Relaxed structures: P-6m2 TaN(10-11) on I-42d CdSiAs2(110)

8 cells of TaN(10-11) on 2 of CdSiAs2(110), with [11-2-3] along [1-10]; the film is strained by +1.6% and −0.4% in the plane and −0.1% along its normal. The learned potential PET-MAD placed the film on the substrate, for up to three pairs of terminations. DFT then relaxed up to 6 Å on each side of the interface, with the rest of the substrate held and the rest of the film rigid, and the same atoms of each slab alone.

The interface (44 As, 22 Cd, 56 N, 22 Si and 56 Ta atoms), relaxed in r2SCAN+rVV10:
200
Lattice="5.0663 6.6295 0 -8.675 6.6295 0 0 0 50.4" pbc="T T F"
As -4.194 6.015 7.649
As 2.677 6.015 7.649
As -0.189 2.437 8.144
As -1.994 9.067 8.144
Cd -4.653 3.59 8.544
Cd 2.218 3.59 8.544
Si -2.309 6.768 8.6
Si 4.561 6.768 8.6
As -0.794 5.722 10.03
As -2.598 12.351 10.03
Cd -5.139 6.607 10.118
Cd 1.731 6.607 10.118
Si -0.937 3.349 10.188
Si -2.742 9.979 10.188
As -3.169 2.596 10.448
As -4.973 9.225 10.448
As 0.249 2.643 12.137
As -1.556 9.272 12.137
Si 2.505 3.314 12.334
Cd -8.656 6.646 12.324
Cd -1.786 6.646 12.324
Si 0.701 9.943 12.334
As -4.251 5.673 12.465
As 2.62 5.673 12.465
As -5.16 8.982 14.229
As 1.711 8.982 14.229
Cd -0.902 3.315 14.398
Si -5.24 6.63 14.398
Si 1.631 6.63 14.398
Cd -2.706 9.944 14.398
As -7.488 5.935 14.567
As -0.618 5.935 14.567
As -4.053 5.935 16.315
As 2.818 5.935 16.315
Si 0 0 16.484
Cd -4.337 3.315 16.484
Cd 2.533 3.315 16.484
Si -1.804 6.63 16.484
As 0.08 2.352 16.653
As -1.724 8.982 16.653
As -0.822 5.667 18.401
As -2.627 12.296 18.401
Si -0.902 3.315 18.57
Cd -5.24 6.63 18.57
Cd 1.631 6.63 18.57
Si -2.706 9.944 18.57
As -3.151 2.62 18.739
As -4.955 9.249 18.739
As 0.285 2.62 20.487
As -1.52 9.249 20.487
Cd 0 0 20.656
Si -4.337 3.315 20.656
Si 2.533 3.315 20.656
Cd -1.804 6.63 20.656
As -4.258 5.667 20.825
As 2.613 5.667 20.825
As -5.16 8.982 22.573
As 1.711 8.982 22.573
Cd -0.902 3.315 22.742
Si -5.24 6.63 22.742
Si 1.631 6.63 22.742
Cd -2.706 9.944 22.742
As -7.488 5.935 22.91
As -0.618 5.935 22.91
As -4.046 5.878 24.632
Cd 2.452 3.381 24.738
As 2.799 5.972 24.655
Si 5.042 6.638 24.777
Cd 0.643 9.909 24.838
Si -1.796 6.572 24.869
As 0.057 2.342 24.984
As -1.794 8.929 25.11
As -2.687 12.246 26.643
As -0.774 5.623 26.771
Cd -5.293 6.551 26.843
Cd 1.587 6.893 26.783
Si -0.983 3.218 26.895
As -5.127 9.191 26.947
Si -2.849 9.905 27.028
As -3.241 2.858 27.231
As -0.04 2.371 28.915
Si -6.34 9.609 28.924
As 2.121 5.354 28.982
As -3.798 6.526 29.033
Cd -0.929 7.16 29.008
As -1.43 10.177 28.961
Cd -3.81 12.446 28.974
Si -3.574 3.8 29.458
Ta -4.355 8.26 31.147
Ta -0.262 9.079 31.108
Ta -1.859 11.615 31.149
Ta 0.298 0.823 31.235
Ta -1.249 3.346 31.167
Ta 2.858 4.154 31.214
Ta -2.797 5.74 31.205
Ta 1.28 6.659 31.183
N 0.986 3 31.608
N -4.696 4.598 31.6
N -0.613 5.428 31.556
N 3.5 6.326 31.627
N -6.227 7.106 31.562
N -2.185 7.911 31.58
N 1.939 8.749 31.579
N -3.706 10.41 31.593
Ta -3.497 3.625 33.069
Ta 0.59 4.469 33.072
Ta -5.034 6.116 33.06
Ta -0.962 6.955 33.06
Ta 3.12 7.79 33.085
Ta -6.545 8.617 33.084
Ta -2.495 9.425 33.054
Ta -4.016 11.929 33.095
N 0.247 0.807 33.396
N -1.297 3.287 33.384
N 2.77 4.119 33.413
N -2.844 5.768 33.401
N 1.233 6.599 33.374
N -4.376 8.241 33.361
N -0.32 9.077 33.375
N -1.843 11.559 33.379
Ta -0.096 2.32 34.984
Ta -1.638 4.801 34.978
Ta 2.435 5.632 34.985
Ta -7.232 6.455 34.985
Ta -3.173 7.281 34.976
Ta 0.893 8.114 34.976
Ta -4.702 9.768 34.984
Ta -0.642 10.593 34.972
N -3.527 3.611 35.292
N 0.542 4.444 35.295
N -5.063 6.095 35.29
N -0.996 6.926 35.29
N 3.078 7.761 35.297
N -6.594 8.585 35.299
N -2.529 9.408 35.289
N -4.059 11.9 35.301
Ta -2.316 2.647 36.875
Ta 1.753 3.475 36.875
Ta -3.851 5.133 36.875
Ta 0.217 5.961 36.875
Ta 4.286 6.79 36.875
Ta -5.387 7.619 36.875
Ta -1.318 8.447 36.875
Ta -2.854 10.934 36.875
N -0.138 2.289 37.192
N -1.673 4.775 37.192
N 2.395 5.603 37.192
N -7.278 6.432 37.192
N -3.209 7.261 37.192
N 0.86 8.089 37.192
N -4.744 9.747 37.192
N -0.676 10.575 37.192
Ta -0.465 3.808 38.772
Ta -6.07 5.465 38.772
Ta -2.001 6.294 38.772
Ta 2.068 7.122 38.772
Ta -7.605 7.951 38.772
Ta -3.536 8.78 38.772
Ta 0.532 9.609 38.772
Ta -5.072 11.266 38.772
N -2.37 2.611 39.055
N 1.699 3.44 39.055
N -3.905 5.097 39.055
N 0.163 5.926 39.055
N 4.232 6.754 39.055
N -5.441 7.583 39.055
N -1.372 8.412 39.055
N -2.908 10.898 39.055
Ta -1.157 1.649 40.672
Ta -2.693 4.135 40.672
Ta 1.376 4.963 40.672
Ta -4.228 6.621 40.672
Ta -0.159 7.45 40.672
Ta -5.764 9.107 40.672
Ta -1.695 9.935 40.672
Ta -3.23 12.422 40.672
N -0.512 3.778 40.971
N -6.116 5.435 40.971
N -2.047 6.264 40.971
N 2.021 7.092 40.971
N -7.651 7.921 40.971
N -3.583 8.75 40.971
N 0.486 9.578 40.971
N -5.118 11.236 40.971
Ta 0.755 2.855 42.54
Ta -4.849 4.512 42.54
Ta -0.781 5.341 42.54
Ta 3.288 6.169 42.54
Ta -6.385 6.998 42.54
Ta -2.316 7.827 42.54
Ta 1.752 8.655 42.54
Ta -3.852 10.313 42.54
N -1.274 1.569 42.785
N -2.809 4.055 42.785
N 1.259 4.884 42.785
N -4.345 6.541 42.785
N -0.276 7.37 42.785
N -5.88 9.027 42.785
N -1.812 9.856 42.785
N -3.347 12.342 42.785

The strained slab of P-6m2 TaN(10-11) alone (56 N and 56 Ta atoms), relaxed in r2SCAN+rVV10:
112
Lattice="5.0663 6.6295 0 -8.675 6.6295 0 0 0 25.6" pbc="T T F"
Ta 0.213 0.804 6.99
Ta -1.323 3.291 6.99
Ta 2.746 4.119 6.99
Ta -2.858 5.777 6.99
Ta 1.211 6.605 6.99
Ta -4.394 8.263 6.99
Ta -0.325 9.091 6.99
Ta -1.861 11.577 6.99
N 0.896 2.966 7.324
N -4.708 4.623 7.324
N -0.64 5.452 7.324
N 3.429 6.28 7.324
N -6.244 7.109 7.324
N -2.175 7.938 7.324
N 1.894 8.766 7.324
N -3.71 10.424 7.324
Ta -3.533 3.632 8.85
Ta 0.536 4.461 8.85
Ta -5.068 6.118 8.85
Ta -0.999 6.947 8.85
Ta 3.069 7.776 8.85
Ta -6.604 8.604 8.85
Ta -2.535 9.433 8.85
Ta -4.07 11.919 8.85
N 0.189 0.792 9.141
N -1.347 3.279 9.141
N 2.722 4.107 9.141
N -2.882 5.764 9.141
N 1.187 6.593 9.141
N -4.418 8.251 9.141
N -0.349 9.079 9.141
N -1.884 11.565 9.141
Ta -0.15 2.305 10.755
Ta -1.686 4.791 10.755
Ta 2.383 5.619 10.755
Ta -7.29 6.448 10.755
Ta -3.221 7.277 10.755
Ta 0.847 8.105 10.755
Ta -4.757 9.763 10.755
Ta -0.688 10.591 10.755
N -3.574 3.606 11.066
N 0.494 4.434 11.066
N -5.11 6.091 11.066
N -1.041 6.92 11.066
N 3.027 7.749 11.066
N -6.645 8.578 11.066
N -2.577 9.406 11.066
N -4.112 11.892 11.066
Ta -2.365 2.639 12.65
Ta 1.703 3.467 12.65
Ta -3.901 5.125 12.65
Ta 0.168 5.953 12.65
Ta 4.237 6.782 12.65
Ta -5.436 7.611 12.65
Ta -1.368 8.439 12.65
Ta -2.903 10.925 12.65
N -0.187 2.28 12.967
N -1.723 4.767 12.967
N 2.346 5.595 12.967
N -7.327 6.424 12.967
N -3.258 7.253 12.967
N 0.81 8.081 12.967
N -4.794 9.739 12.967
N -0.725 10.567 12.967
Ta -0.515 3.8 14.546
Ta -6.119 5.457 14.546
Ta -2.05 6.286 14.546
Ta 2.018 7.114 14.546
Ta -7.654 7.943 14.546
Ta -3.586 8.772 14.546
Ta 0.483 9.601 14.546
Ta -5.121 11.258 14.546
N -2.419 2.603 14.83
N 1.649 3.432 14.83
N -3.955 5.089 14.83
N 0.114 5.918 14.83
N 4.182 6.746 14.83
N -5.49 7.575 14.83
N -1.422 8.404 14.83
N -2.957 10.89 14.83
Ta -1.207 1.641 16.446
Ta -2.742 4.127 16.446
Ta 1.326 4.955 16.446
Ta -4.278 6.613 16.446
Ta -0.209 7.441 16.446
Ta -5.813 9.099 16.446
Ta -1.744 9.927 16.446
Ta -3.28 12.414 16.446
N 0.974 1.283 16.746
N -0.561 3.769 16.746
N 3.507 4.598 16.746
N -6.165 5.427 16.746
N -2.097 6.255 16.746
N 1.972 7.084 16.746
N -3.632 8.742 16.746
N 0.436 9.57 16.746
Ta 0.705 2.847 18.315
Ta -4.899 4.504 18.315
Ta -0.83 5.333 18.315
Ta 3.238 6.161 18.315
Ta -6.434 6.99 18.315
Ta -2.366 7.819 18.315
Ta 1.703 8.647 18.315
Ta -3.901 10.305 18.315
N -1.323 1.561 18.559
N -2.859 4.047 18.559
N 1.21 4.876 18.559
N -4.394 6.533 18.559
N -0.326 7.362 18.559
N -5.93 9.019 18.559
N -1.861 9.848 18.559
N -3.397 12.334 18.559
